Relaxed structures from a DFT study of the aqueous cleavage of the Sn-O bond of Sn(OH)3-OSn(OH)3 (a cluster model of SnO2) by F⁻; no further explicit waters

They can include metastable forms and fragments. Learned potentials proposed many of the starting structures.

The reactants' complex (1 F, 6 H, 7 O and 2 Sn atoms, charge -1, singlet), relaxed in B3LYP-D4 in a continuum of water:
16
pbc="F F F"
O -2.223 -0.525 -0.925
Sn -0.438 -1.388 -1.118
O -0.639 -3.329 -1.436
O 0.619 -0.742 -2.642
O 0.523 -1.004 0.579
Sn 0.53 0.792 1.412
O -1.398 1.29 1.189
O 1.082 0.702 3.308
O 1.777 2.012 0.518
F 1.777 1.403 -1.931
H -2.143 0.17 -0.233
H -1.265 -3.733 -0.811
H 1.09 0.121 -2.375
H -1.523 2.25 1.108
H 0.441 0.195 3.837
H 1.79 1.785 -0.479

The products' complex (1 F, 6 H, 7 O and 2 Sn atoms, charge -1, singlet), relaxed in B3LYP-D4 in a continuum of water:
16
pbc="F F F"
O -1.566 0.204 -1.824
Sn 0.231 1.024 -1.782
O 0.563 2.146 -3.373
O 1.637 -0.389 -1.689
O 0.451 2.279 -0.263
Sn -0.531 -1.113 1.666
O 0.06 0.76 2.066
O -1.947 -1.185 0.398
O -0.462 -2.045 3.419
F 1.147 -1.782 0.778
H -1.709 -0.331 -0.972
H 0.4 1.663 -4.2
H 1.523 -0.923 -0.874
H 0.819 0.792 2.672
H 0.336 1.787 0.588
H -0.951 -2.886 3.391

An intermediate (1 F, 6 H, 7 O and 2 Sn atoms, charge -1, singlet), relaxed in B3LYP-D4 in a continuum of water:
16
pbc="F F F"
O -1.303 0.635 -1.985
Sn 0.146 -0.696 -1.697
O -0.24 -2.424 -2.596
O 1.753 -0.22 -2.766
O 0.463 -0.895 0.222
Sn -0.002 0.455 1.695
O -0.069 -0.993 3.08
O 1.669 1.542 1.442
O -1.67 1.032 0.709
F -0.49 1.749 3.187
H -1.579 0.925 -1.079
H -0.997 -2.881 -2.194
H 2.087 0.663 -2.537
H 0.122 -1.849 2.663
H 2.192 1.159 0.719
H -2.082 1.799 1.139
